Relaxed crystal structures

Pd2Pt2In (C2/c), relaxed in r2SCAN:
{"group": "C2/c", "cell": {"a": 9.697, "b": 4.873, "c": 7.35, "beta": 113.51}, "sites": [["Pd", "8f", 0.1998, 0.1704, 0.1515], ["Pt", "8f", 0.1022, 0.3312, 0.4499], ["In", "4e", 0, 0.8297, 0.25]]}

ZrCoPdIn (F-43m), relaxed in r2SCAN:
{"group": "F-43m", "cell": {"a": 6.471}, "sites": [["In", "4a", 0, 0, 0], ["Zr", "4b", 0.5, 0.5, 0.5], ["Co", "4c", 0.25, 0.25, 0.25], ["Pd", "4d", 0.75, 0.75, 0.75]]}

ZrCoPdIn (F-43m), relaxed in PBEsol:
{"group": "F-43m", "cell": {"a": 6.388}, "sites": [["In", "4a", 0, 0, 0], ["Zr", "4b", 0.5, 0.5, 0.5], ["Co", "4c", 0.25, 0.25, 0.25], ["Pd", "4d", 0.75, 0.75, 0.75]]}

ScCoPdIn (F-43m), relaxed in r2SCAN:
{"group": "F-43m", "cell": {"a": 6.421}, "sites": [["In", "4a", 0, 0, 0], ["Sc", "4b", 0.5, 0.5, 0.5], ["Co", "4c", 0.25, 0.25, 0.25], ["Pd", "4d", 0.75, 0.75, 0.75]]}

Hf3Co4Pd2In3 (I4/mmm), relaxed in r2SCAN:
{"group": "I4/mmm", "cell": {"a": 4.488, "c": 19.109}, "sites": [["In", "2a", 0, 0, 0], ["Hf", "2b", 0, 0, 0.5], ["Hf", "4e", 0, 0, 0.1598], ["In", "4e", 0, 0, 0.3392], ["Co", "8g", 0, 0.5, 0.0809], ["Pd", "4d", 0, 0.5, 0.25]]}

Sc3Co4Pd2In3 (I4/mmm), relaxed in r2SCAN:
{"group": "I4/mmm", "cell": {"a": 4.471, "c": 19.252}, "sites": [["In", "2a", 0, 0, 0], ["Sc", "2b", 0, 0, 0.5], ["Sc", "4e", 0, 0, 0.1617], ["In", "4e", 0, 0, 0.3404], ["Co", "8g", 0, 0.5, 0.0822], ["Pd", "4d", 0, 0.5, 0.25]]}

Sc3Co4Pd2In3 (P-3m1), relaxed in r2SCAN:
{"group": "P-3m1", "cell": {"a": 4.505, "c": 11.045}, "sites": [["In", "1a", 0, 0, 0], ["Co", "2d", "1/3", "2/3", 0.0835], ["Sc", "2d", "2/3", "1/3", 0.1623], ["Pd", "2c", 0, 0, 0.2499], ["In", "2d", "1/3", "2/3", 0.3382], ["Co", "2d", "2/3", "1/3", 0.4156], ["Sc", "1b", 0, 0, 0.5]]}

LiZr2Co4Pd2In3 (Immm), relaxed in r2SCAN:
{"group": "Immm", "cell": {"a": 4.479, "b": 13.623, "c": 6.23}, "sites": [["In", "2a", 0, 0, 0], ["In", "4g", 0, 0.3282, 0], ["Li", "2c", 0.5, 0.5, 0], ["Zr", "4h", 0, 0.3311, 0.5], ["Pd", "4j", 0.5, 0, 0.263], ["Co", "8l", 0, 0.165, 0.2543]]}

Zr3Co2Pd2In2Sb (I-4m2), relaxed in BEEF-vdW:
{"group": "I-4m2", "cell": {"a": 4.512, "c": 19.399}, "sites": [["Sb", "2a", 0, 0, 0], ["Zr", "2b", 0, 0, 0.5], ["Zr", "4e", 0, 0, 0.1701], ["In", "4e", 0, 0, 0.3327], ["Pd", "4f", 0, 0.5, 0.0805], ["Co", "2c", 0, 0.5, 0.25], ["Co", "2d", 0, 0.5, 0.75]]}

Sc3Co3RuPd2In3 (Imm2), relaxed in r2SCAN:
{"group": "Imm2", "cell": {"a": 4.525, "b": 13.579, "c": 6.369}, "sites": [["In", "2a", 0, 0, 0], ["In", "4d", 0, 0.3349, 0.0008], ["Sc", "2a", 0, 0, 0.5086], ["Sc", "4d", 0, 0.3362, 0.4963], ["Co", "2b", 0, 0.5, 0.749], ["Co", "4d", 0, 0.1659, 0.7514], ["Ru", "2b", 0, 0.5, 0.2506], ["Pd", "4d", 0, 0.168, 0.2505]]}

LuSc2Co4Pd2In3 (Immm), relaxed in r2SCAN:
{"group": "Immm", "cell": {"a": 4.558, "b": 13.658, "c": 6.366}, "sites": [["In", "2a", 0, 0, 0], ["In", "4g", 0, 0.3275, 0], ["Lu", "2c", 0.5, 0.5, 0], ["Sc", "4h", 0, 0.3278, 0.5], ["Pd", "4j", 0.5, 0, 0.2444], ["Co", "8l", 0, 0.1665, 0.2464]]}

Sc3Co4Pd2In2Sn (Immm), relaxed in BEEF-vdW:
{"group": "Immm", "cell": {"a": 4.535, "b": 13.489, "c": 6.414}, "sites": [["Sn", "2a", 0, 0, 0], ["In", "4g", 0, 0.3262, 0], ["Sc", "2c", 0.5, 0.5, 0], ["Sc", "4h", 0, 0.3259, 0.5], ["Pd", "4j", 0.5, 0, 0.2512], ["Co", "8l", 0, 0.1631, 0.2496]]}

Sc3Co4Pd2In2Sn (Immm), relaxed in r2SCAN:
{"group": "Immm", "cell": {"a": 4.533, "b": 13.563, "c": 6.289}, "sites": [["Sn", "2a", 0, 0, 0], ["In", "4g", 0, 0.3267, 0], ["Sc", "2c", 0.5, 0.5, 0], ["Sc", "4h", 0, 0.3274, 0.5], ["Pd", "4j", 0.5, 0, 0.2514], ["Co", "8l", 0, 0.1637, 0.2493]]}
